Relaxed structures from a DFT study of interstitial H at the coincidence interface of tetragonal MoSi2(110) with Ta-terminated WC-type TaN(0001)

They can include metastable forms and reference structures, such as a clean host or a free molecule. Learned potentials proposed many of the starting structures, and made any amorphous part.

A periodic cell (HMo24N27Si48Ta36), relaxed in r2SCAN with the first 30 atoms held:
136
Lattice="9.0347 0 0 4.4959 7.8367 0 -0.1181 0.2051 24.6637" pbc="T T T"
Si 6.396 1.415 0.064
Si 6.456 6.654 0.063
N 3.025 5.264 20.648
N 9.002 5.301 20.585
N 1.533 2.676 20.651
N 4.552 2.669 20.668
N 7.564 2.652 20.658
N 6.036 5.262 20.691
N 4.522 7.891 20.704
N 7.547 7.896 20.689
N 10.575 7.888 20.663
Ta 10.449 4.485 22.004
Ta 9.118 1.787 22.111
Ta 3.07 1.867 22.112
Ta 4.491 4.326 22.139
Ta 7.537 4.374 22.051
Ta 9.072 7.039 22.062
Ta 12.073 6.965 22.113
Ta 6.097 1.79 22.206
Ta 6.049 6.993 22.217
Si 8.618 5.545 24.273
Si 1.763 1.58 24.407
Si 4.114 2.877 24.397
Si 8.509 3.006 24.384
Si 4.082 5.661 24.409
Si 10.723 6.897 24.375
Mo 4.014 0.326 24.519
Mo 8.524 0.362 24.508
Mo 10.94 4.186 24.495
Mo 6.291 4.3 24.497
Si 9.837 3.409 2.028
Si 0.776 0.796 2.07
Si 5.273 0.776 2.14
Mo 3.047 2.09 2.084
Mo 7.57 2.116 2.087
Si 5.3 3.416 2.073
Si 3.037 4.704 2.05
Si 7.558 4.713 2.062
Mo 5.277 6.019 2.103
Mo 9.817 6.008 2.058
Si 7.569 7.335 2.141
Si 12.061 7.326 2.076
Mo 8.697 0.15 4.345
Si 1.933 1.468 4.338
Si 4.157 2.753 4.34
Mo 6.432 4.066 4.342
Mo 10.948 4.067 4.339
Si 8.702 5.372 4.332
Si 10.928 6.663 4.329
Mo 4.184 0.141 4.358
Si 6.455 1.465 4.357
Si 8.69 2.758 4.353
Si 4.173 5.375 4.361
Si 6.405 6.668 4.361
Si 0.794 0.804 6.599
Si 5.298 0.801 6.623
Mo 3.055 2.111 6.613
Mo 7.57 2.11 6.61
Si 5.315 3.422 6.6
Si 9.843 3.422 6.619
Si 3.031 4.709 6.616
Si 7.546 4.713 6.597
Mo 5.302 6.03 6.614
Mo 9.814 6.032 6.595
Si 7.565 7.349 6.625
Si 12.092 7.345 6.599
Si 8.714 5.394 8.821
Si 10.918 6.668 8.815
Mo 4.187 0.172 8.889
Mo 8.726 0.159 8.863
Si 1.941 1.483 8.927
Si 6.448 1.462 8.877
Si 4.179 2.775 8.9
Si 8.696 2.758 8.886
Mo 6.434 4.066 8.864
Mo 10.95 4.083 8.87
Si 4.185 5.378 8.889
Si 6.431 6.694 8.891
Si 7.581 4.786 10.925
Si 12.043 7.329 10.887
Mo 7.573 2.059 11.112
Mo 3.071 2.258 11.12
Mo 5.332 6.011 11.121
Mo 9.8 6.015 11.09
Si 0.825 0.743 11.248
Si 5.315 0.713 11.23
Si 5.42 3.411 11.211
Si 9.765 3.423 11.204
Si 3.011 4.826 11.233
Si 7.566 7.459 11.297
H 7.536 6.145 13.187
Ta 7.501 4.325 13.435
Ta 12.067 7.039 13.411
Ta 5.979 1.824 13.509
Ta 9.064 1.841 13.526
Ta 4.426 4.39 13.485
Ta 10.627 4.382 13.511
Ta 3.024 1.644 13.612
Ta 5.933 7.039 13.588
Ta 9.123 7.054 13.556
N 7.536 2.646 14.93
N 9.061 5.264 14.949
N 1.529 2.65 14.981
N 4.507 2.656 14.98
N 3.025 5.278 14.955
N 5.996 5.263 14.954
N 7.521 7.839 15.049
N 4.509 7.896 14.978
N 10.545 7.904 14.965
Ta 3.026 1.779 16.413
Ta 6.036 1.79 16.383
Ta 9.052 1.789 16.385
Ta 4.526 4.396 16.374
Ta 7.537 4.396 16.352
Ta 10.548 4.399 16.364
Ta 6.022 7.002 16.412
Ta 9.039 7.003 16.392
Ta 12.049 7.018 16.365
N 1.52 2.658 17.815
N 4.542 2.658 17.828
N 7.542 2.657 17.808
N 3.024 5.279 17.801
N 6.031 5.27 17.815
N 9.037 5.268 17.791
N 4.517 7.881 17.824
N 7.524 7.878 17.835
N 10.552 7.889 17.813
Ta 9.061 1.789 19.249
Ta 7.536 4.404 19.219
Ta 10.548 4.406 19.215
Ta 9.038 7.022 19.232
Ta 12.057 7.012 19.245
Ta 3.034 1.79 19.263
Ta 6.053 1.789 19.263
Ta 4.532 4.405 19.254
Ta 6.029 7.015 19.281

A periodic cell (HMo24N27Si48Ta36), relaxed in r2SCAN with the first 30 atoms held:
136
Lattice="9.0347 0 0 4.4959 7.8367 0 -0.1181 0.2051 24.6637" pbc="T T T"
Si 6.396 1.415 0.064
Si 6.456 6.654 0.063
N 3.025 5.264 20.648
N 9.002 5.301 20.585
N 1.533 2.676 20.651
N 4.552 2.669 20.668
N 7.564 2.652 20.658
N 6.036 5.262 20.691
N 4.522 7.891 20.704
N 7.547 7.896 20.689
N 10.575 7.888 20.663
Ta 10.449 4.485 22.004
Ta 9.118 1.787 22.111
Ta 3.07 1.867 22.112
Ta 4.491 4.326 22.139
Ta 7.537 4.374 22.051
Ta 9.072 7.039 22.062
Ta 12.073 6.965 22.113
Ta 6.097 1.79 22.206
Ta 6.049 6.993 22.217
Si 8.618 5.545 24.273
Si 1.763 1.58 24.407
Si 4.114 2.877 24.397
Si 8.509 3.006 24.384
Si 4.082 5.661 24.409
Si 10.723 6.897 24.375
Mo 4.014 0.326 24.519
Mo 8.524 0.362 24.508
Mo 10.94 4.186 24.495
Mo 6.291 4.3 24.497
Si 9.832 3.412 2.027
Si 3.032 4.706 2.049
Si 0.771 0.798 2.07
Si 5.268 0.778 2.139
Mo 3.041 2.092 2.083
Mo 7.565 2.119 2.086
Si 5.294 3.418 2.071
Si 7.553 4.715 2.061
Mo 5.272 6.021 2.101
Mo 9.812 6.01 2.057
Si 7.564 7.338 2.14
Si 12.056 7.328 2.075
Mo 8.687 0.155 4.343
Si 1.923 1.472 4.337
Si 4.147 2.757 4.337
Mo 6.422 4.07 4.34
Mo 10.938 4.072 4.337
Si 8.693 5.377 4.33
Si 10.918 6.668 4.327
Mo 4.174 0.146 4.357
Si 6.445 1.469 4.355
Si 8.68 2.762 4.35
Si 4.163 5.38 4.359
Si 6.395 6.673 4.358
Si 0.779 0.81 6.6
Si 5.281 0.807 6.625
Mo 3.039 2.117 6.611
Mo 7.556 2.115 6.606
Si 5.298 3.428 6.592
Si 9.83 3.429 6.613
Si 3.017 4.717 6.614
Si 7.531 4.72 6.593
Mo 5.286 6.039 6.61
Mo 9.801 6.04 6.594
Si 7.55 7.356 6.623
Si 12.078 7.353 6.597
Mo 6.414 4.08 8.845
Si 8.699 5.407 8.813
Si 10.9 6.677 8.817
Mo 4.168 0.178 8.89
Mo 8.712 0.166 8.868
Si 1.927 1.491 8.924
Si 6.419 1.475 8.869
Si 4.157 2.783 8.902
Si 8.684 2.772 8.87
Mo 10.934 4.091 8.865
Si 4.168 5.386 8.88
Si 6.415 6.702 8.893
Si 7.557 4.794 10.888
Si 12.018 7.327 10.895
Mo 7.547 2.111 11.05
Mo 3.035 2.27 11.132
Mo 5.312 6.016 11.123
Mo 9.776 6.021 11.103
Si 5.276 0.736 11.236
Si 0.821 0.759 11.224
Si 5.403 3.415 11.203
Si 9.727 3.437 11.211
Si 2.997 4.832 11.228
Si 7.555 7.414 11.371
H 7.548 0.987 12.895
Ta 7.531 4.431 13.404
Ta 5.97 1.845 13.526
Ta 9.12 1.847 13.527
Ta 4.448 4.393 13.486
Ta 10.628 4.386 13.513
Ta 12.065 6.948 13.459
Ta 3.045 1.649 13.62
Ta 5.989 7.017 13.575
Ta 9.077 7.028 13.565
N 7.547 2.652 14.926
N 6.023 5.267 14.935
N 9.054 5.268 14.936
N 1.54 2.65 14.979
N 4.521 2.658 14.985
N 3.032 5.281 14.96
N 7.531 7.827 15.042
N 4.525 7.881 14.982
N 10.547 7.889 14.978
Ta 7.543 4.392 16.346
Ta 3.034 1.776 16.415
Ta 6.045 1.785 16.385
Ta 9.057 1.784 16.383
Ta 4.536 4.394 16.375
Ta 10.552 4.396 16.366
Ta 6.029 7 16.411
Ta 9.044 7.001 16.397
Ta 12.056 7.015 16.375
N 1.524 2.656 17.815
N 4.547 2.657 17.829
N 7.548 2.655 17.805
N 3.029 5.275 17.803
N 6.035 5.267 17.814
N 9.041 5.263 17.791
N 4.522 7.881 17.825
N 7.528 7.879 17.838
N 10.557 7.889 17.817
Ta 9.064 1.789 19.248
Ta 7.538 4.403 19.219
Ta 10.551 4.405 19.215
Ta 9.04 7.021 19.234
Ta 12.06 7.011 19.248
Ta 3.036 1.789 19.263
Ta 6.056 1.788 19.264
Ta 4.535 4.404 19.255
Ta 6.032 7.014 19.282

A periodic cell (HMo24N27Si48Ta36), relaxed in r2SCAN with the first 30 atoms held:
136
Lattice="9.0347 0 0 4.4959 7.8367 0 -0.1181 0.2051 24.6637" pbc="T T T"
Si 6.396 1.415 0.064
Si 6.456 6.654 0.063
N 3.025 5.264 20.648
N 9.002 5.301 20.585
N 1.533 2.676 20.651
N 4.552 2.669 20.668
N 7.564 2.652 20.658
N 6.036 5.262 20.691
N 4.522 7.891 20.704
N 7.547 7.896 20.689
N 10.575 7.888 20.663
Ta 10.449 4.485 22.004
Ta 9.118 1.787 22.111
Ta 3.07 1.867 22.112
Ta 4.491 4.326 22.139
Ta 7.537 4.374 22.051
Ta 9.072 7.039 22.062
Ta 12.073 6.965 22.113
Ta 6.097 1.79 22.206
Ta 6.049 6.993 22.217
Si 8.618 5.545 24.273
Si 1.763 1.58 24.407
Si 4.114 2.877 24.397
Si 8.509 3.006 24.384
Si 4.082 5.661 24.409
Si 10.723 6.897 24.375
Mo 4.014 0.326 24.519
Mo 8.524 0.362 24.508
Mo 10.94 4.186 24.495
Mo 6.291 4.3 24.497
Si 9.83 3.402 2.026
Si 0.769 0.789 2.07
Si 5.266 0.768 2.138
Mo 3.038 2.083 2.084
Mo 7.563 2.109 2.088
Si 5.292 3.409 2.07
Si 3.03 4.696 2.05
Si 7.55 4.705 2.062
Mo 5.27 6.011 2.101
Mo 9.809 6 2.058
Si 7.562 7.328 2.141
Si 12.053 7.319 2.074
Mo 8.683 0.135 4.344
Si 1.918 1.453 4.337
Si 4.142 2.739 4.338
Mo 6.417 4.052 4.34
Mo 10.933 4.054 4.338
Si 8.688 5.358 4.33
Si 10.914 6.649 4.326
Mo 4.17 0.127 4.358
Si 6.441 1.451 4.356
Si 8.675 2.743 4.353
Si 4.159 5.361 4.358
Si 6.391 6.654 4.359
Si 0.774 0.783 6.601
Si 5.275 0.78 6.627
Mo 3.033 2.09 6.611
Mo 7.55 2.087 6.609
Si 5.293 3.4 6.593
Si 9.823 3.401 6.614
Si 3.01 4.689 6.614
Si 7.524 4.691 6.592
Mo 5.281 6.01 6.612
Mo 9.793 6.012 6.593
Si 7.544 7.33 6.621
Si 12.072 7.326 6.595
Si 8.684 5.371 8.807
Si 10.894 6.646 8.811
Mo 4.16 0.148 8.888
Mo 8.703 0.13 8.868
Si 6.421 1.435 8.88
Si 1.916 1.455 8.928
Si 4.15 2.747 8.9
Si 8.671 2.731 8.884
Mo 6.406 4.038 8.854
Mo 10.924 4.055 8.867
Si 4.162 5.353 8.879
Si 6.409 6.665 8.893
Si 7.547 4.742 10.894
Si 12.023 7.301 10.897
Mo 7.541 2.037 11.114
Mo 3.025 2.225 11.124
Mo 5.306 5.976 11.127
Mo 9.754 5.983 11.061
Si 0.791 0.708 11.242
Si 5.253 0.708 11.231
Si 5.39 3.384 11.215
Si 9.726 3.412 11.217
Si 2.997 4.773 11.19
Si 7.545 7.371 11.359
H 10.538 6.152 12.881
Ta 7.521 4.431 13.41
Ta 12.132 7.114 13.443
Ta 6.01 1.831 13.512
Ta 9.088 1.858 13.515
Ta 10.65 4.346 13.521
Ta 4.433 4.411 13.483
Ta 3.051 1.66 13.621
Ta 6.003 7.025 13.579
Ta 9.034 7.061 13.585
N 7.551 2.664 14.923
N 6.025 5.285 14.937
N 9.057 5.281 14.942
N 1.547 2.665 14.983
N 4.531 2.674 14.978
N 3.048 5.288 14.971
N 7.539 7.835 15.044
N 4.52 7.91 14.974
N 10.562 7.925 14.974
Ta 7.548 4.407 16.346
Ta 3.039 1.79 16.415
Ta 6.05 1.803 16.384
Ta 9.063 1.803 16.382
Ta 4.539 4.408 16.374
Ta 10.562 4.412 16.366
Ta 6.034 7.013 16.411
Ta 9.053 7.014 16.399
Ta 12.062 7.03 16.371
N 1.529 2.666 17.815
N 4.549 2.667 17.829
N 7.552 2.666 17.807
N 3.032 5.285 17.802
N 6.039 5.279 17.815
N 9.046 5.275 17.791
N 4.526 7.89 17.824
N 7.532 7.888 17.838
N 10.56 7.897 17.816
Ta 9.066 1.794 19.248
Ta 7.54 4.409 19.219
Ta 10.553 4.41 19.215
Ta 9.042 7.026 19.234
Ta 12.062 7.017 19.247
Ta 3.038 1.794 19.263
Ta 6.058 1.793 19.264
Ta 4.536 4.409 19.255
Ta 6.033 7.019 19.281

A periodic cell (HMo24N27Si48Ta36), relaxed in r2SCAN with the first 30 atoms held:
136
Lattice="9.0347 0 0 4.4959 7.8367 0 -0.1181 0.2051 24.6637" pbc="T T T"
Si 6.396 1.415 0.064
Si 6.456 6.654 0.063
N 3.025 5.264 20.648
N 9.002 5.301 20.585
N 1.533 2.676 20.651
N 4.552 2.669 20.668
N 7.564 2.652 20.658
N 6.036 5.262 20.691
N 4.522 7.891 20.704
N 7.547 7.896 20.689
N 10.575 7.888 20.663
Ta 10.449 4.485 22.004
Ta 9.118 1.787 22.111
Ta 3.07 1.867 22.112
Ta 4.491 4.326 22.139
Ta 7.537 4.374 22.051
Ta 9.072 7.039 22.062
Ta 12.073 6.965 22.113
Ta 6.097 1.79 22.206
Ta 6.049 6.993 22.217
Si 8.618 5.545 24.273
Si 1.763 1.58 24.407
Si 4.114 2.877 24.397
Si 8.509 3.006 24.384
Si 4.082 5.661 24.409
Si 10.723 6.897 24.375
Mo 4.014 0.326 24.519
Mo 8.524 0.362 24.508
Mo 10.94 4.186 24.495
Mo 6.291 4.3 24.497
Si 9.834 3.403 2.026
Si 3.034 4.697 2.049
Si 0.773 0.79 2.07
Si 5.27 0.769 2.138
Mo 3.043 2.084 2.084
Mo 7.567 2.11 2.087
Si 5.297 3.41 2.071
Si 7.554 4.706 2.061
Mo 5.275 6.012 2.102
Mo 9.814 6.002 2.058
Si 7.567 7.329 2.14
Si 12.058 7.32 2.074
Mo 8.691 0.137 4.344
Si 1.927 1.455 4.336
Si 4.151 2.741 4.337
Mo 6.426 4.054 4.34
Mo 10.941 4.055 4.339
Si 8.697 5.36 4.33
Si 10.922 6.651 4.327
Mo 4.178 0.129 4.358
Si 6.449 1.452 4.356
Si 8.684 2.745 4.351
Si 4.167 5.363 4.357
Si 6.399 6.656 4.358
Si 0.785 0.786 6.6
Si 5.288 0.783 6.626
Mo 3.046 2.092 6.612
Mo 7.562 2.09 6.609
Si 5.305 3.402 6.593
Si 9.834 3.404 6.613
Si 3.021 4.691 6.612
Si 7.537 4.694 6.594
Mo 5.294 6.013 6.612
Mo 9.806 6.015 6.595
Si 7.557 7.333 6.619
Si 12.083 7.329 6.597
Si 8.703 5.376 8.813
Si 10.906 6.645 8.816
Mo 4.176 0.147 8.892
Mo 8.715 0.136 8.867
Si 6.435 1.439 8.879
Si 1.933 1.46 8.921
Si 8.685 2.734 8.882
Si 4.167 2.75 8.901
Mo 6.421 4.042 8.854
Mo 10.935 4.06 8.866
Si 4.172 5.353 8.873
Si 6.426 6.672 8.881
Si 7.57 4.748 10.896
Si 12.013 7.313 10.895
Mo 7.558 2.044 11.111
Mo 3.047 2.233 11.121
Mo 5.329 5.992 11.086
Mo 9.781 5.982 11.104
Si 0.83 0.734 11.22
Si 5.287 0.693 11.248
Si 5.405 3.396 11.211
Si 9.743 3.409 11.218
Si 2.999 4.783 11.196
Si 7.559 7.383 11.359
H 4.555 6.149 12.864
Ta 7.538 4.43 13.411
Ta 12.023 7.102 13.443
Ta 6.004 1.843 13.509
Ta 9.077 1.841 13.517
Ta 4.428 4.349 13.5
Ta 10.644 4.4 13.51
Ta 3.037 1.66 13.619
Ta 9.074 7.032 13.566
Ta 6.04 7.053 13.602
N 7.547 2.663 14.923
N 6.026 5.279 14.944
N 9.058 5.283 14.938
N 1.533 2.665 14.975
N 4.519 2.671 14.983
N 3.022 5.284 14.97
N 7.53 7.834 15.044
N 4.517 7.917 14.98
N 10.56 7.912 14.966
Ta 7.543 4.406 16.347
Ta 3.032 1.789 16.414
Ta 6.044 1.801 16.383
Ta 9.057 1.801 16.383
Ta 4.532 4.409 16.376
Ta 10.553 4.408 16.366
Ta 6.026 7.011 16.415
Ta 9.045 7.013 16.396
Ta 12.056 7.028 16.371
N 1.525 2.664 17.815
N 4.546 2.666 17.828
N 7.546 2.665 17.806
N 3.03 5.285 17.802
N 6.034 5.277 17.815
N 9.041 5.274 17.792
N 4.522 7.888 17.825
N 7.529 7.887 17.838
N 10.557 7.897 17.815
Ta 9.063 1.793 19.249
Ta 7.538 4.408 19.219
Ta 10.55 4.41 19.215
Ta 9.04 7.025 19.234
Ta 12.059 7.016 19.247
Ta 3.036 1.793 19.263
Ta 6.055 1.792 19.264
Ta 4.534 4.408 19.255
Ta 6.031 7.019 19.282

A periodic cell (HMo24N27Si48Ta36), relaxed in r2SCAN with the first 30 atoms held:
136
Lattice="9.0347 0 0 4.4959 7.8367 0 -0.1181 0.2051 24.6637" pbc="T T T"
Si 6.396 1.415 0.064
Si 6.456 6.654 0.063
N 3.025 5.264 20.648
N 9.002 5.301 20.585
N 1.533 2.676 20.651
N 4.552 2.669 20.668
N 7.564 2.652 20.658
N 6.036 5.262 20.691
N 4.522 7.891 20.704
N 7.547 7.896 20.689
N 10.575 7.888 20.663
Ta 10.449 4.485 22.004
Ta 9.118 1.787 22.111
Ta 3.07 1.867 22.112
Ta 4.491 4.326 22.139
Ta 7.537 4.374 22.051
Ta 9.072 7.039 22.062
Ta 12.073 6.965 22.113
Ta 6.097 1.79 22.206
Ta 6.049 6.993 22.217
Si 8.618 5.545 24.273
Si 1.763 1.58 24.407
Si 4.114 2.877 24.397
Si 8.509 3.006 24.384
Si 4.082 5.661 24.409
Si 10.723 6.897 24.375
Mo 4.014 0.326 24.519
Mo 8.524 0.362 24.508
Mo 10.94 4.186 24.495
Mo 6.291 4.3 24.497
Si 9.819 3.405 2.025
Si 0.757 0.791 2.07
Si 5.254 0.772 2.137
Mo 3.026 2.085 2.084
Mo 7.551 2.112 2.088
Si 5.28 3.412 2.068
Si 3.018 4.7 2.051
Si 7.539 4.708 2.062
Mo 5.259 6.014 2.1
Mo 9.797 6.003 2.058
Si 7.55 7.331 2.141
Si 12.042 7.321 2.073
Mo 8.66 0.141 4.343
Si 1.895 1.458 4.333
Si 4.119 2.744 4.336
Mo 6.396 4.058 4.339
Mo 10.911 4.059 4.339
Si 8.666 5.365 4.328
Si 10.891 6.655 4.327
Mo 4.147 0.133 4.358
Si 6.419 1.456 4.354
Si 8.653 2.748 4.353
Si 4.137 5.368 4.356
Si 6.368 6.66 4.359
Si 0.74 0.79 6.601
Si 5.243 0.787 6.623
Mo 2.998 2.096 6.609
Mo 7.518 2.094 6.609
Si 5.262 3.409 6.586
Si 9.789 3.41 6.615
Si 2.976 4.699 6.611
Si 7.495 4.701 6.589
Mo 5.248 6.019 6.611
Mo 9.761 6.021 6.596
Si 7.512 7.336 6.623
Si 12.038 7.333 6.595
Mo 6.365 4.049 8.842
Si 8.648 5.381 8.823
Si 10.85 6.653 8.82
Mo 8.657 0.141 8.873
Mo 4.117 0.154 8.895
Si 6.376 1.444 8.876
Si 1.866 1.461 8.923
Si 8.627 2.744 8.885
Si 4.091 2.751 8.866
Mo 10.879 4.068 8.864
Si 4.116 5.365 8.878
Si 6.367 6.673 8.892
Si 7.495 4.742 10.906
Si 11.958 7.321 10.901
Si 5.247 3.356 11.047
Mo 7.48 2.061 11.117
Mo 2.941 2.241 11.116
Mo 5.27 5.972 11.121
Mo 9.725 5.995 11.102
Si 0.736 0.701 11.226
Si 9.679 3.429 11.223
Si 2.948 4.813 11.225
Si 5.216 0.718 11.283
Si 7.523 7.389 11.36
H 6.048 3.59 13.117
Ta 7.657 4.474 13.436
Ta 12.091 7.061 13.42
Ta 9.127 1.847 13.504
Ta 4.427 4.426 13.487
Ta 10.648 4.394 13.51
Ta 3.096 1.663 13.611
Ta 6.066 1.788 13.559
Ta 6.015 7.029 13.571
Ta 9.092 7.046 13.567
N 7.595 2.655 14.946
N 9.086 5.286 14.949
N 1.571 2.659 14.975
N 4.549 2.671 14.995
N 3.057 5.284 14.956
N 6.055 5.308 14.955
N 7.556 7.844 15.042
N 4.545 7.91 14.966
N 10.585 7.918 14.974
Ta 3.057 1.791 16.412
Ta 6.069 1.802 16.395
Ta 9.083 1.799 16.38
Ta 4.558 4.411 16.374
Ta 7.567 4.409 16.354
Ta 10.58 4.408 16.366
Ta 6.05 7.016 16.409
Ta 9.068 7.018 16.399
Ta 12.079 7.028 16.366
N 1.542 2.666 17.814
N 4.562 2.668 17.831
N 7.565 2.666 17.809
N 3.046 5.285 17.801
N 6.051 5.279 17.815
N 9.059 5.276 17.794
N 4.537 7.889 17.823
N 7.544 7.888 17.837
N 10.573 7.896 17.819
Ta 9.072 1.794 19.248
Ta 7.547 4.409 19.22
Ta 10.56 4.41 19.215
Ta 9.049 7.026 19.235
Ta 12.069 7.017 19.246
Ta 3.044 1.794 19.263
Ta 6.064 1.793 19.266
Ta 4.543 4.409 19.254
Ta 6.039 7.02 19.281

A periodic cell (HMo24N27Si48Ta36), relaxed in r2SCAN with the first 30 atoms held:
136
Lattice="9.0347 0 0 4.4959 7.8367 0 -0.1181 0.2051 24.6637" pbc="T T T"
Si 6.396 1.415 0.064
Si 6.456 6.654 0.063
N 3.025 5.264 20.648
N 9.002 5.301 20.585
N 1.533 2.676 20.651
N 4.552 2.669 20.668
N 7.564 2.652 20.658
N 6.036 5.262 20.691
N 4.522 7.891 20.704
N 7.547 7.896 20.689
N 10.575 7.888 20.663
Ta 10.449 4.485 22.004
Ta 9.118 1.787 22.111
Ta 3.07 1.867 22.112
Ta 4.491 4.326 22.139
Ta 7.537 4.374 22.051
Ta 9.072 7.039 22.062
Ta 12.073 6.965 22.113
Ta 6.097 1.79 22.206
Ta 6.049 6.993 22.217
Si 8.618 5.545 24.273
Si 1.763 1.58 24.407
Si 4.114 2.877 24.397
Si 8.509 3.006 24.384
Si 4.082 5.661 24.409
Si 10.723 6.897 24.375
Mo 4.014 0.326 24.519
Mo 8.524 0.362 24.508
Mo 10.94 4.186 24.495
Mo 6.291 4.3 24.497
Si 9.832 3.408 2.027
Si 0.77 0.794 2.071
Si 5.267 0.774 2.139
Mo 3.041 2.088 2.086
Mo 7.564 2.115 2.088
Si 5.294 3.414 2.072
Si 3.031 4.702 2.051
Si 7.552 4.711 2.062
Mo 5.272 6.017 2.103
Mo 9.811 6.006 2.06
Si 7.564 7.334 2.141
Si 12.055 7.324 2.075
Mo 8.687 0.146 4.346
Si 1.922 1.464 4.338
Si 4.146 2.749 4.339
Mo 6.421 4.063 4.343
Mo 10.937 4.064 4.341
Si 8.692 5.369 4.332
Si 10.917 6.66 4.329
Mo 4.173 0.139 4.36
Si 6.445 1.461 4.358
Si 8.679 2.754 4.354
Si 4.163 5.372 4.36
Si 6.395 6.665 4.36
Si 0.779 0.799 6.602
Si 5.281 0.795 6.63
Mo 3.038 2.106 6.616
Mo 7.555 2.103 6.612
Si 5.299 3.416 6.595
Si 9.828 3.417 6.617
Si 3.015 4.706 6.615
Si 7.53 4.707 6.596
Mo 5.287 6.026 6.615
Mo 9.8 6.028 6.597
Si 7.55 7.346 6.626
Si 12.077 7.342 6.599
Si 8.694 5.394 8.816
Si 10.898 6.665 8.819
Mo 4.168 0.167 8.897
Mo 8.708 0.151 8.87
Si 1.922 1.474 8.932
Si 6.425 1.456 8.882
Si 4.157 2.767 8.897
Si 8.676 2.75 8.883
Mo 6.412 4.059 8.857
Mo 10.929 4.08 8.871
Si 4.17 5.375 8.876
Si 6.415 6.688 8.896
Si 7.554 4.779 10.897
Si 12.014 7.339 10.899
Mo 7.545 2.063 11.111
Mo 3.023 2.257 11.117
Mo 5.315 6 11.126
Mo 9.764 6.001 11.104
Si 5.402 3.408 11.203
Si 9.722 3.432 11.203
Si 2.995 4.861 11.181
Si 0.799 0.727 11.255
Si 5.268 0.709 11.266
Si 7.548 7.417 11.382
H 3.025 3.344 12.964
Ta 7.529 4.436 13.406
Ta 12.075 7.067 13.421
Ta 6.022 1.842 13.519
Ta 9.072 1.852 13.523
Ta 4.474 4.433 13.492
Ta 10.607 4.418 13.516
Ta 3.051 1.583 13.62
Ta 5.986 7.024 13.583
Ta 9.087 7.027 13.569
N 7.549 2.656 14.929
N 6.013 5.272 14.932
N 9.068 5.272 14.933
N 1.534 2.651 14.979
N 4.531 2.658 14.983
N 3.034 5.294 14.966
N 7.533 7.817 15.049
N 4.516 7.905 14.974
N 10.562 7.91 14.966
Ta 7.545 4.398 16.347
Ta 3.035 1.782 16.412
Ta 6.045 1.795 16.384
Ta 9.061 1.795 16.382
Ta 4.533 4.399 16.375
Ta 10.559 4.401 16.366
Ta 6.029 7.006 16.412
Ta 9.049 7.006 16.397
Ta 12.058 7.024 16.367
N 1.528 2.661 17.813
N 4.546 2.662 17.826
N 7.548 2.662 17.807
N 3.03 5.279 17.801
N 6.036 5.272 17.813
N 9.043 5.269 17.79
N 4.524 7.885 17.824
N 7.53 7.882 17.836
N 10.557 7.892 17.815
Ta 9.064 1.791 19.248
Ta 7.539 4.405 19.218
Ta 10.552 4.408 19.215
Ta 9.041 7.023 19.234
Ta 12.06 7.014 19.246
Ta 3.037 1.791 19.262
Ta 6.056 1.79 19.264
Ta 4.535 4.406 19.254
Ta 6.032 7.016 19.281
